Relaxed point defects in YBiGeO5 (Pbca)

Each is one defect in a periodic cell, named by the atoms that it adds and removes. Nearby atoms may have rearranged, and its site needn't be the most stable one. Unless it was free, the lattice is the bulk crystal's, which may come from another functional.

One interstitial Ge atom (Bi16Ge17O80Y16, charge +1, atomic moments summing to 0.7 μB), loosely relaxed in r2SCAN:
129
Lattice="-10.7029 0 0 0 0 -11.0656 0 -15.2741 0" pbc="T T T"
O -9.701 -5.713 -10.781
O -4.298 -5.526 -10.816
O -3.512 -13.689 -10.685
O -8.981 -13.423 -10.731
O -4.076 -8.21 -10.708
O -8.966 -8.582 -10.576
O -9.668 -1.06 -10.592
O -4.354 -1.095 -10.583
Ge -10.546 -9.036 -9.978
Ge -5.542 -8.995 -10.026
Ge -8.07 -1.535 -9.985
Ge -2.728 -1.521 -10
Bi -2.711 -10.073 -9.868
Y -10.57 -14.562 -9.5
Y -5.37 -14.622 -9.484
Y -8.117 -6.758 -9.47
Y -2.748 -6.669 -9.517
Ge -2.821 -12.617 -9.374
Bi -8.278 -11.667 -9.44
Bi -10.481 -3.994 -9.428
Bi -5.159 -3.945 -9.403
O -10.417 -10.644 -9.19
O -4.897 -10.472 -9.217
O -8.352 -3.09 -9.165
O -3.005 -3.089 -9.188
O -0.711 -7.846 -9.021
O -6.29 -7.96 -8.851
O -7.312 -0.35 -8.926
O -1.898 -0.385 -8.949
O -6.655 -12.947 -8.531
O -1.344 -5.287 -8.453
O -1.341 -13.156 -8.438
O -6.696 -5.308 -8.441
O -4.023 -13.189 -8.163
O -9.392 -12.96 -8.125
O -9.385 -5.32 -8.116
O -4.028 -5.306 -8.125
O -8.864 -8.005 -7.652
O -3.423 -8 -7.686
O -4.561 -0.449 -7.642
O -9.91 -0.345 -7.61
O -7.599 -10.681 -7.447
O -0.329 -3.063 -7.404
Bi -5.506 -11.625 -7.265
O -2.401 -10.786 -7.259
O -5.719 -3.091 -7.326
Y -7.974 -14.425 -7.053
Bi -0.3 -11.643 -7.139
Y -5.413 -6.809 -7.088
Y -0.075 -6.814 -7.087
Bi -7.822 -4.02 -7.119
Bi -2.46 -3.98 -7.144
Y -2.613 -14.631 -7.002
Ge -7.986 -9.131 -6.626
Ge -2.648 -9.143 -6.573
Ge -10.701 -1.519 -6.574
Ge -5.407 -1.519 -6.541
O -6.424 -8.586 -5.982
O -1.047 -8.62 -6.01
O -6.974 -0.925 -5.971
O -6.329 -13.311 -5.857
O -1.592 -1.044 -5.938
O -1.018 -13.378 -5.819
O -7.023 -5.732 -5.821
O -1.673 -5.701 -5.842
O -9.041 -9.634 -5.271
O -3.711 -9.531 -5.199
O -9.651 -1.961 -5.22
O -4.344 -1.951 -5.187
O -3.737 -14.37 -5.053
O -9.657 -6.707 -5.069
O -4.301 -6.684 -5.097
O -9.084 -14.322 -5.047
Ge -5.317 -13.804 -4.471
Ge -8.078 -6.179 -4.461
Ge -2.723 -6.163 -4.484
Ge -10.674 -13.812 -4.441
Y -10.627 -8.493 -3.996
Y -5.324 -8.447 -3.975
Y -8.078 -0.839 -3.954
Bi -8.22 -11.298 -3.895
Bi -2.926 -11.264 -3.914
Bi -10.484 -3.671 -3.911
Bi -5.14 -3.691 -3.889
Y -2.739 -0.89 -3.928
O -10.365 -12.241 -3.639
O -5.001 -12.245 -3.643
O -8.38 -4.615 -3.65
O -3.02 -4.615 -3.646
O -1.881 -7.324 -3.467
O -0.794 -14.955 -3.389
O -6.133 -14.945 -3.413
O -7.274 -7.328 -3.407
O -6.681 -9.975 -2.926
O -1.352 -9.96 -2.927
O -1.33 -2.353 -2.93
O -6.694 -2.344 -2.929
O -9.358 -9.981 -2.61
O -4.027 -9.941 -2.594
O -4.022 -2.376 -2.575
O -9.364 -2.348 -2.61
O -4.536 -7.224 -2.193
O -8.779 -14.993 -2.086
O -3.434 -15.023 -2.093
O -9.952 -7.344 -2.106
O -7.672 -12.255 -1.858
O -2.354 -12.287 -1.881
O -5.757 -4.626 -1.904
O -0.322 -4.603 -1.895
Bi -0.219 -11.277 -1.659
Y -2.635 -8.378 -1.658
Bi -5.549 -11.282 -1.613
Y -7.983 -8.458 -1.57
Bi -7.823 -3.663 -1.63
Bi -2.449 -3.671 -1.616
Y -5.415 -0.871 -1.57
Y -0.034 -0.879 -1.57
Ge -2.527 -13.884 -1.13
Ge -7.952 -13.83 -1.063
Ge -0.049 -6.165 -1.078
Ge -5.347 -6.149 -1.054
O -6.359 -14.347 -0.46
O -0.945 -14.329 -0.48
O -1.667 -6.63 -0.494
O -6.879 -6.762 -0.4
O -6.498 -9.655 -0.284
O -0.874 -9.43 -0.343
O -7.017 -1.947 -0.287
O -1.684 -1.926 -0.315

O in place of one Y atom (Bi16Ge16O81Y15, charge +1, atomic moments summing to 1.7 μB), loosely relaxed in r2SCAN:
128
Lattice="-10.7029 0 0 0 0 -11.0656 0 -15.2741 0" pbc="T T T"
O -3.747 -13.252 -10.811
O -9.669 -5.707 -10.758
O -4.337 -5.686 -10.781
O -9.03 -13.295 -10.696
O -9.578 -1.279 -10.729
O -4.24 -0.853 -10.669
O -9.078 -8.637 -10.585
O -3.718 -8.598 -10.638
Ge -2.736 -1.527 -10.09
Ge -10.668 -9.11 -9.969
Ge -5.298 -9.096 -10.005
Ge -8.02 -1.512 -9.99
Y -5.292 -14.451 -9.509
Bi -2.931 -11.582 -9.503
Y -8.066 -6.79 -9.511
Y -2.725 -6.787 -9.521
O -0.94 -14.601 -9.399
Bi -5.165 -4.004 -9.401
Bi -10.413 -3.929 -9.419
Bi -8.407 -11.705 -9.307
O -4.867 -10.668 -9.216
O -8.271 -3.075 -9.126
O -3.061 -2.942 -9.099
O -10.366 -10.601 -8.976
O -0.789 -7.948 -8.951
O -7.196 -0.334 -8.976
O -6.095 -7.959 -8.941
O -1.949 -0.343 -8.888
O -1.2 -13.498 -8.785
O -6.692 -12.898 -8.551
O -1.334 -5.29 -8.491
O -6.674 -5.329 -8.432
O -3.912 -12.948 -8.142
O -9.351 -5.3 -8.109
O -3.999 -5.319 -8.136
O -9.313 -12.648 -7.679
O -7.459 -10.473 -7.704
O -3.431 -7.999 -7.687
O -8.812 -7.927 -7.687
O -9.849 -0.422 -7.633
O -4.536 -0.325 -7.646
O -2.239 -10.75 -7.439
O -0.367 -3.052 -7.388
O -5.681 -3.044 -7.374
Y -8.101 -14.514 -7.162
Bi -5.553 -11.67 -7.182
Y -5.379 -6.809 -7.089
Y -0.045 -6.789 -7.12
Bi -7.791 -3.996 -7.115
Bi -2.431 -4.014 -7.142
Y -2.666 -14.43 -6.928
Bi -0.056 -11.275 -6.78
Ge -7.955 -9.071 -6.685
Ge -2.629 -9.158 -6.648
Ge -5.393 -1.456 -6.593
Ge -0.023 -1.478 -6.593
O -1.023 -8.682 -6.03
O -6.426 -8.579 -5.966
O -6.981 -0.935 -5.999
O -1.613 -0.916 -5.987
O -6.351 -13.355 -5.904
O -1.002 -13.216 -5.911
O -6.964 -5.719 -5.796
O -1.636 -5.746 -5.836
O -9.083 -9.755 -5.464
O -3.71 -9.599 -5.305
O -9.704 -1.954 -5.209
O -4.346 -1.876 -5.211
O -9.104 -14.332 -5.076
O -9.591 -6.757 -5.096
O -4.266 -6.707 -5.081
O -3.751 -14.285 -5.037
Ge -10.691 -13.785 -4.524
Ge -5.363 -13.78 -4.476
Ge -2.691 -6.175 -4.466
Ge -8.037 -6.17 -4.448
Y -10.621 -8.46 -3.98
Y -5.287 -8.452 -3.962
Y -8.121 -0.804 -3.979
Bi -8.191 -11.319 -3.876
Bi -2.929 -11.267 -3.918
Bi -10.465 -3.619 -3.894
Bi -5.139 -3.61 -3.9
Y -2.723 -0.832 -3.922
O -10.36 -12.19 -3.757
O -5.065 -12.189 -3.704
O -2.997 -4.602 -3.672
O -8.376 -4.614 -3.639
O -0.811 -14.9 -3.458
O -6.21 -14.896 -3.428
O -7.249 -7.339 -3.4
O -1.867 -7.335 -3.437
O -1.329 -9.952 -2.948
O -6.681 -9.949 -2.914
O -6.698 -2.302 -2.947
O -1.332 -2.316 -2.913
O -9.351 -9.955 -2.677
O -4.012 -9.933 -2.622
O -9.355 -2.299 -2.61
O -4.013 -2.324 -2.577
O -3.601 -14.859 -2.205
O -8.809 -14.9 -2.064
O -9.925 -7.343 -2.099
O -4.539 -7.298 -2.125
O -2.384 -12.165 -1.894
O -5.724 -4.608 -1.91
O -0.334 -4.611 -1.87
O -7.698 -12.197 -1.841
Bi -0.232 -11.307 -1.685
Bi -2.431 -3.683 -1.667
Bi -5.559 -11.265 -1.632
Y -7.97 -8.483 -1.55
Y -2.59 -8.464 -1.568
Bi -7.82 -3.589 -1.606
Y -5.447 -0.808 -1.603
Y -0.015 -0.783 -1.453
Ge -2.74 -13.758 -1.144
Ge -5.38 -6.155 -1.084
Ge -0.013 -6.166 -1.055
Ge -7.971 -13.767 -1.027
O -1.183 -14.348 -0.626
O -6.392 -14.303 -0.451
O -6.943 -6.725 -0.455
O -1.597 -6.712 -0.462
O -1.614 -1.994 -0.27
O -1.006 -9.659 -0.242
O -6.385 -9.627 -0.244
O -6.883 -1.985 -0.243

O in place of one Y atom (Bi16Ge16O81Y15, charge +3), loosely relaxed in r2SCAN:
128
Lattice="-10.7029 0 0 0 0 -11.0656 0 -15.2741 0" pbc="T T T"
O -3.724 -13.271 -10.79
O -9.656 -5.686 -10.78
O -4.323 -5.67 -10.802
O -8.973 -13.062 -10.7
O -3.772 -8.598 -10.67
O -9.572 -1.274 -10.73
O -4.274 -0.871 -10.655
O -9.088 -8.614 -10.615
Ge -2.761 -1.538 -10.092
Ge -10.659 -9.101 -9.99
Ge -5.33 -9.108 -9.995
Ge -8.019 -1.514 -9.973
Y -5.284 -14.469 -9.502
Bi -2.914 -11.577 -9.506
Y -8.058 -6.776 -9.527
Y -2.735 -6.796 -9.534
O -0.948 -14.602 -9.421
Bi -5.165 -4.007 -9.407
Bi -10.418 -3.937 -9.417
Bi -8.419 -11.734 -9.174
O -4.826 -10.652 -9.183
O -8.299 -3.055 -9.091
O -3.06 -2.946 -9.094
O -10.244 -10.594 -8.979
O -7.219 -0.305 -8.969
O -6.108 -7.959 -8.933
O -0.806 -8.001 -8.933
O -2.037 -0.252 -8.936
O -1.135 -13.476 -8.835
O -6.699 -12.845 -8.588
O -1.336 -5.303 -8.492
O -6.678 -5.322 -8.439
O -3.914 -12.93 -8.121
O -9.358 -5.299 -8.11
O -4.001 -5.323 -8.145
O -7.412 -10.416 -7.82
O -3.438 -7.997 -7.702
O -8.836 -7.925 -7.728
O -9.303 -12.642 -7.57
O -9.889 -0.394 -7.645
O -4.539 -0.32 -7.635
O -2.209 -10.734 -7.483
O -5.693 -3.037 -7.383
O -0.392 -3.035 -7.409
Bi -5.498 -11.64 -7.178
Y -8.09 -14.549 -7.117
Y -5.38 -6.805 -7.097
Y -0.049 -6.793 -7.124
Bi -7.791 -4.008 -7.106
Bi -2.444 -4.036 -7.135
Y -2.681 -14.421 -6.904
Bi -0.092 -11.247 -6.695
Ge -2.641 -9.154 -6.668
Ge -7.977 -9.055 -6.73
Ge -5.387 -1.465 -6.586
Ge -0.037 -1.483 -6.594
O -1.034 -8.717 -6.023
O -6.452 -8.608 -5.987
O -6.972 -0.932 -5.98
O -1.604 -0.891 -5.971
O -6.328 -13.349 -5.935
O -1.012 -13.209 -5.889
O -1.627 -5.75 -5.823
O -6.96 -5.73 -5.794
O -9.101 -9.806 -5.547
O -3.744 -9.65 -5.36
O -9.688 -1.954 -5.233
O -4.342 -1.888 -5.207
O -9.117 -14.361 -5.059
O -9.58 -6.781 -5.111
O -4.256 -6.725 -5.096
O -3.753 -14.293 -5.018
Ge -10.692 -13.784 -4.506
Ge -5.369 -13.781 -4.479
Ge -8.037 -6.181 -4.451
Ge -2.693 -6.183 -4.461
Y -10.63 -8.448 -3.977
Y -5.284 -8.446 -3.974
Y -8.112 -0.809 -3.957
Bi -8.161 -11.305 -3.89
Bi -2.928 -11.269 -3.925
Bi -10.462 -3.632 -3.894
Bi -5.143 -3.622 -3.896
Y -2.735 -0.85 -3.912
O -10.34 -12.172 -3.794
O -5.063 -12.189 -3.709
O -3.015 -4.615 -3.659
O -8.385 -4.624 -3.638
O -6.217 -14.885 -3.419
O -0.823 -14.87 -3.408
O -7.242 -7.35 -3.408
O -1.868 -7.345 -3.435
O -1.327 -9.954 -2.944
O -6.662 -9.939 -2.897
O -6.701 -2.302 -2.933
O -1.329 -2.323 -2.913
O -9.338 -9.95 -2.713
O -4.005 -9.934 -2.64
O -9.358 -2.294 -2.613
O -4.018 -2.334 -2.57
O -3.584 -14.886 -2.176
O -9.914 -7.346 -2.11
O -4.529 -7.299 -2.145
O -8.83 -14.858 -2.002
O -7.651 -12.194 -1.89
O -2.368 -12.185 -1.903
O -5.752 -4.623 -1.917
O -0.349 -4.63 -1.902
Bi -0.212 -11.303 -1.712
Bi -2.443 -3.694 -1.672
Bi -5.545 -11.269 -1.631
Y -7.966 -8.486 -1.558
Y -2.596 -8.466 -1.571
Bi -7.812 -3.606 -1.607
Y -5.453 -0.821 -1.595
Y -0.013 -0.809 -1.456
Ge -2.742 -13.758 -1.141
Ge -5.369 -6.166 -1.094
Ge -0.005 -6.174 -1.066
Ge -7.946 -13.718 -1.017
O -1.159 -14.314 -0.586
O -6.914 -6.767 -0.454
O -1.572 -6.745 -0.451
O -6.395 -14.296 -0.427
O -1.628 -1.959 -0.273
O -6.474 -9.738 -0.152
O -1.024 -9.723 -0.206
O -6.876 -2.005 -0.213

O in place of one Y atom (Bi16Ge16O81Y15, charge -1), loosely relaxed in r2SCAN:
128
Lattice="-10.7029 0 0 0 0 -11.0656 0 -15.2741 0" pbc="T T T"
O -3.858 -13.212 -10.875
O -9.12 -13.299 -10.83
O -9.662 -5.683 -10.779
O -4.318 -5.644 -10.798
O -9.509 -1.401 -10.783
O -4.17 -0.803 -10.736
O -9.092 -8.58 -10.59
O -3.72 -8.563 -10.622
Ge -2.517 -1.246 -10.243
Ge -10.673 -9.097 -9.969
Ge -5.305 -9.083 -10.009
Ge -7.966 -1.548 -9.997
Y -5.302 -14.457 -9.523
Bi -8.361 -11.719 -9.46
Bi -2.958 -11.608 -9.512
Y -8.059 -6.768 -9.494
Y -2.724 -6.764 -9.515
Bi -10.393 -3.884 -9.451
Bi -5.077 -3.882 -9.407
O -4.955 -10.651 -9.212
O -8.204 -3.117 -9.152
O -0.829 -14.332 -9.116
O -10.426 -10.641 -9.091
O -3.015 -2.652 -9.091
O -0.781 -7.912 -8.957
O -7.157 -0.377 -8.975
O -6.099 -7.932 -8.95
O -1.798 -0.202 -8.831
O -1.329 -5.226 -8.553
O -1.415 -13.129 -8.525
O -6.703 -12.961 -8.522
O -6.63 -5.289 -8.448
O -3.997 -12.947 -8.177
O -3.963 -5.256 -8.162
O -9.336 -5.298 -8.117
O -9.322 -12.77 -7.878
O -3.431 -7.98 -7.662
O -8.788 -7.923 -7.657
O -9.689 -0.554 -7.644
O -4.565 -0.268 -7.624
O -2.298 -10.738 -7.472
O -7.578 -10.575 -7.513
O -5.647 -3.019 -7.376
O -0.315 -3.048 -7.386
Y -8.059 -14.501 -7.178
Bi -5.617 -11.66 -7.188
Bi -2.409 -3.884 -7.236
Y -5.371 -6.778 -7.103
Y -0.046 -6.765 -7.124
Bi -7.777 -3.988 -7.145
Y -2.674 -14.398 -6.96
Bi -0.114 -11.512 -7.023
Ge -2.62 -9.162 -6.64
Ge -7.954 -9.081 -6.633
Ge -10.689 -1.468 -6.592
Ge -5.377 -1.434 -6.588
O -1.027 -8.644 -6.039
O -6.396 -8.542 -5.971
O -6.966 -0.946 -5.981
O -1.568 -0.886 -5.977
O -1.646 -5.705 -5.879
O -6.404 -13.331 -5.838
O -1.042 -13.249 -5.784
O -6.968 -5.708 -5.801
O -9.059 -9.626 -5.329
O -3.651 -9.625 -5.256
O -9.725 -1.972 -5.173
O -4.316 -1.87 -5.22
O -9.15 -14.361 -5.093
O -3.778 -14.288 -5.057
O -9.616 -6.721 -5.087
O -4.267 -6.713 -5.092
Ge -8.043 -6.17 -4.459
Ge -2.683 -6.162 -4.512
Ge -10.692 -13.798 -4.436
Ge -5.373 -13.784 -4.449
Y -10.629 -8.473 -3.998
Y -5.266 -8.461 -3.974
Y -8.134 -0.826 -3.99
Bi -8.208 -11.289 -3.919
Bi -2.893 -11.312 -3.868
Bi -10.488 -3.653 -3.902
Bi -5.119 -3.609 -3.91
Y -2.72 -0.815 -3.923
O -5.038 -12.212 -3.653
O -3.005 -4.604 -3.695
O -10.312 -12.228 -3.648
O -8.391 -4.629 -3.629
O -1.885 -7.333 -3.462
O -6.249 -14.911 -3.437
O -7.237 -7.332 -3.412
O -0.816 -14.9 -3.343
O -6.708 -2.314 -2.95
O -1.317 -9.985 -2.923
O -6.674 -9.948 -2.934
O -1.345 -2.326 -2.897
O -3.986 -9.985 -2.571
O -9.334 -9.95 -2.636
O -9.371 -2.347 -2.605
O -4.008 -2.313 -2.581
O -3.731 -14.792 -2.327
O -8.84 -14.953 -2.116
O -9.93 -7.336 -2.113
O -4.551 -7.313 -2.117
O -2.201 -12.374 -1.853
O -7.668 -12.257 -1.93
O -5.718 -4.618 -1.94
O -0.36 -4.629 -1.885
Bi -5.601 -11.284 -1.618
Bi -0.161 -11.277 -1.625
Y -2.59 -8.455 -1.57
Y -7.96 -8.449 -1.554
Bi -2.444 -3.711 -1.637
Bi -7.81 -3.611 -1.609
Y -5.47 -0.812 -1.612
Y -0.003 -0.876 -1.449
Ge -2.844 -13.877 -1.121
Ge -8.036 -13.797 -1.058
Ge -0.015 -6.171 -1.056
Ge -5.369 -6.144 -1.08
O -6.462 -14.36 -0.46
O -6.944 -6.684 -0.456
O -1.607 -6.695 -0.466
O -1.715 -15.04 -0.42
O -6.363 -9.551 -0.294
O -1.002 -9.579 -0.277
O -1.454 -2.278 -0.165
O -6.806 -2.048 -0.224

O in place of one Y atom (Bi16Ge16O81Y15, charge -3), loosely relaxed in r2SCAN:
128
Lattice="-10.7029 0 0 0 0 -11.0656 0 -15.2741 0" pbc="T T T"
O -9.571 -2.165 -11.032
O -3.647 -13.382 -10.771
O -9.658 -5.687 -10.773
O -4.377 -5.685 -10.754
O -8.869 -13.739 -10.683
O -9.328 -15.167 -10.607
O -9.112 -8.583 -10.575
O -3.757 -8.543 -10.616
O -4.348 -0.995 -10.619
Ge -5.315 -9.107 -9.972
Ge -0.001 -9.101 -9.973
Ge -2.754 -1.47 -9.984
Ge -8.191 -1.387 -10.034
Y -5.275 -14.496 -9.495
Y -8.103 -6.784 -9.477
Y -2.76 -6.757 -9.496
Bi -10.397 -3.863 -9.47
Bi -2.799 -11.713 -9.437
Bi -5.179 -3.961 -9.431
Bi -8.369 -11.677 -9.309
O -3.047 -3.103 -9.268
O -4.964 -10.677 -9.213
O -10.431 -10.625 -9.094
O -8.344 -2.94 -9.019
O -7.18 -0.366 -8.972
O -6.135 -7.943 -8.936
O -0.811 -7.927 -8.948
O -2.032 -0.396 -8.865
O -6.692 -12.935 -8.527
O -6.717 -5.299 -8.438
O -1.381 -5.334 -8.436
O -1.375 -12.888 -8.339
O -4.026 -12.98 -8.163
O -9.358 -5.284 -8.101
O -4.063 -5.296 -8.139
O -9.271 -12.735 -7.765
O -7.56 -10.503 -7.632
O -8.84 -7.92 -7.633
O -3.481 -7.892 -7.634
O -9.783 -0.459 -7.649
O -4.586 -0.313 -7.608
O -2.487 -10.636 -7.383
O -5.663 -3.056 -7.369
O -0.386 -3.052 -7.42
Y -8.039 -14.509 -7.181
Bi -5.533 -11.663 -7.228
Bi -2.465 -3.974 -7.208
Y -2.527 -14.477 -7.15
Bi -0.312 -11.635 -7.051
Y -5.435 -6.768 -7.082
Y -0.094 -6.746 -7.105
Bi -7.819 -3.957 -7.117
Ge -7.99 -9.084 -6.636
Ge -2.686 -9.063 -6.596
Ge -5.378 -1.474 -6.571
Ge -0.013 -1.484 -6.634
O -6.429 -8.566 -5.974
O -1.088 -8.555 -5.995
O -6.977 -0.983 -5.989
O -1.583 -0.963 -5.967
O -6.358 -13.362 -5.885
O -7.019 -5.728 -5.776
O -1.683 -5.664 -5.789
O -1.021 -13.36 -5.747
O -9.029 -9.629 -5.288
O -9.676 -2.004 -5.269
O -3.719 -9.469 -5.197
O -4.351 -1.916 -5.184
O -9.061 -14.325 -5.073
O -3.717 -14.295 -5.073
O -9.666 -6.707 -5.063
O -4.319 -6.652 -5.055
Ge -5.319 -13.789 -4.504
Ge -10.64 -13.85 -4.433
Ge -8.103 -6.136 -4.426
Ge -2.734 -6.135 -4.436
Y -10.661 -8.462 -3.982
Y -8.1 -0.833 -4.023
Y -2.697 -0.815 -3.964
Bi -8.268 -11.283 -3.869
Bi -2.965 -11.236 -3.933
Y -5.337 -8.412 -3.949
Bi -10.503 -3.608 -3.919
Bi -5.19 -3.634 -3.814
O -5.067 -12.201 -3.68
O -10.351 -12.277 -3.602
O -8.419 -4.584 -3.627
O -3.064 -4.612 -3.576
O -0.71 -15.044 -3.422
O -6.163 -14.893 -3.428
O -7.308 -7.32 -3.386
O -1.913 -7.314 -3.416
O -1.363 -9.96 -2.953
O -6.718 -9.948 -2.906
O -6.713 -2.267 -2.903
O -1.35 -2.328 -2.919
O -9.391 -2.245 -2.687
O -9.401 -9.963 -2.612
O -4.054 -9.91 -2.6
O -4.015 -2.321 -2.569
O -8.731 -14.928 -2.179
O -3.491 -14.906 -2.171
O -9.964 -7.33 -2.097
O -4.592 -7.272 -2.109
O -2.471 -12.137 -1.909
O -0.328 -4.582 -1.859
O -5.743 -4.557 -1.825
O -7.759 -12.171 -1.748
Bi -0.309 -11.328 -1.63
Bi -5.566 -11.241 -1.609
Y -2.628 -8.435 -1.551
Bi -2.431 -3.591 -1.59
Y -5.393 -0.82 -1.585
Y -8.009 -8.466 -1.528
Bi -7.98 -3.418 -1.49
Y -10.692 -0.717 -1.354
Ge -7.85 -13.841 -1.149
Ge -2.641 -13.769 -1.128
Ge -5.426 -6.125 -1.06
Ge -0.031 -6.14 -1.051
O -0.989 -14.108 -0.729
O -6.252 -14.24 -0.541
O -1.622 -6.668 -0.452
O -6.98 -6.72 -0.435
O -6.374 -9.566 -0.274
O -1.029 -9.554 -0.293
O -6.985 -1.823 -0.266
O -1.727 -1.834 -0.322

O in place of one Y atom (Bi16Ge16O81Y15, charge -5), loosely relaxed in r2SCAN:
128
Lattice="-10.7029 0 0 0 0 -11.0656 0 -15.2741 0" pbc="T T T"
O -9.578 -2.239 -11.041
O -8.964 -15.096 -10.83
O -9.65 -5.674 -10.773
O -4.372 -5.696 -10.753
O -3.657 -13.423 -10.748
O -9.114 -8.574 -10.561
O -3.772 -8.556 -10.608
O -4.373 -1.006 -10.608
Ge -8.197 -1.329 -10.093
Ge -5.337 -9.134 -9.987
Ge -0.009 -9.085 -9.957
Ge -2.759 -1.467 -10.025
Y -5.307 -14.495 -9.478
Y -8.108 -6.804 -9.462
Y -2.758 -6.765 -9.489
Bi -10.378 -3.843 -9.473
Bi -2.837 -11.723 -9.41
Bi -8.307 -11.524 -9.36
Bi -5.174 -3.961 -9.446
O -3.016 -3.12 -9.326
O -4.983 -10.662 -9.148
O -10.416 -10.608 -9.095
O -8.375 -2.916 -9.016
O -6.153 -7.977 -8.928
O -0.793 -7.905 -8.92
O -7.156 -0.434 -8.92
O -2.033 -0.423 -8.877
O -6.694 -12.947 -8.516
O -6.718 -5.299 -8.455
O -1.39 -5.356 -8.398
O -1.39 -12.904 -8.347
O -4.029 -12.992 -8.135
O -9.351 -5.295 -8.099
O -4.067 -5.295 -8.143
O -9.291 -12.798 -7.973
O -9.82 -0.477 -7.695
O -8.816 -7.932 -7.595
O -3.475 -7.894 -7.64
O -4.576 -0.332 -7.6
O -2.378 -10.604 -7.425
O -5.662 -3.058 -7.386
O -0.378 -3.073 -7.386
O -7.636 -10.617 -7.273
Y -8.074 -14.506 -7.236
Y -2.527 -14.491 -7.153
Bi -5.581 -11.686 -7.169
Bi -2.474 -3.966 -7.214
Bi -0.225 -11.697 -7.104
Y -5.436 -6.777 -7.082
Y -0.084 -6.734 -7.061
Bi -7.815 -3.936 -7.138
Ge -2.667 -9.064 -6.604
Ge -5.396 -1.479 -6.568
Ge -0.015 -1.487 -6.63
Ge -8.002 -9.064 -6.512
O -1.105 -8.505 -5.958
O -7.002 -1.003 -5.999
O -1.586 -0.971 -5.966
O -6.381 -13.398 -5.865
O -6.419 -8.508 -5.932
O -7.01 -5.72 -5.78
O -1.021 -13.371 -5.743
O -1.689 -5.605 -5.741
O -9.666 -1.983 -5.267
O -9.064 -9.475 -5.153
O -3.725 -9.51 -5.242
O -4.361 -1.946 -5.191
O -9.112 -14.338 -5.132
O -3.703 -14.33 -5.106
O -4.304 -6.686 -5.067
O -9.676 -6.64 -5.025
Ge -5.294 -13.812 -4.515
Ge -10.663 -13.877 -4.409
Ge -8.08 -6.131 -4.415
Ge -2.75 -6.131 -4.411
Y -8.103 -0.782 -4.001
Bi -8.258 -11.367 -3.862
Bi -2.873 -11.219 -3.917
Y -10.66 -8.47 -3.927
Y -5.315 -8.448 -3.94
Bi -10.478 -3.611 -3.933
Y -2.729 -0.829 -3.947
Bi -5.251 -3.615 -3.778
O -4.977 -12.219 -3.739
O -8.366 -4.565 -3.63
O -6.066 -15.003 -3.491
O -10.36 -12.332 -3.54
O -3.159 -4.65 -3.521
O -0.752 -15.064 -3.397
O -7.292 -7.316 -3.365
O -1.913 -7.29 -3.382
O -1.41 -2.411 -3.033
O -6.701 -9.986 -2.932
O -1.334 -9.939 -2.926
O -6.753 -2.249 -2.869
O -9.418 -2.23 -2.674
O -4.035 -9.921 -2.637
O -9.36 -10.075 -2.489
O -4.063 -2.311 -2.532
O -8.805 -14.821 -2.283
O -3.513 -14.912 -2.15
O -7.41 -12.522 -2.212
O -9.94 -7.356 -2.066
O -4.591 -7.295 -2.099
O -2.546 -12.142 -1.895
O -0.327 -4.612 -1.883
O -5.766 -4.577 -1.799
Bi -5.583 -11.398 -1.687
Bi -2.441 -3.577 -1.613
Y -5.462 -0.767 -1.55
Bi -0.24 -11.427 -1.527
Y -7.978 -8.521 -1.523
Y -2.625 -8.483 -1.549
Bi -8.016 -3.428 -1.472
Y -10.584 -0.632 -1.278
Ge -2.66 -13.765 -1.123
Ge -5.427 -6.148 -1.054
Ge -0.024 -6.152 -1.046
Ge -8.1 -13.846 -0.946
O -0.99 -14.05 -0.721
O -6.405 -14.236 -0.434
O -6.966 -6.761 -0.411
O -1.606 -6.689 -0.434
O -1.742 -1.768 -0.391
O -6.389 -9.631 -0.274
O -1.04 -9.557 -0.254
O -9.002 -12.481 -0.185
O -6.96 -1.908 -0.239
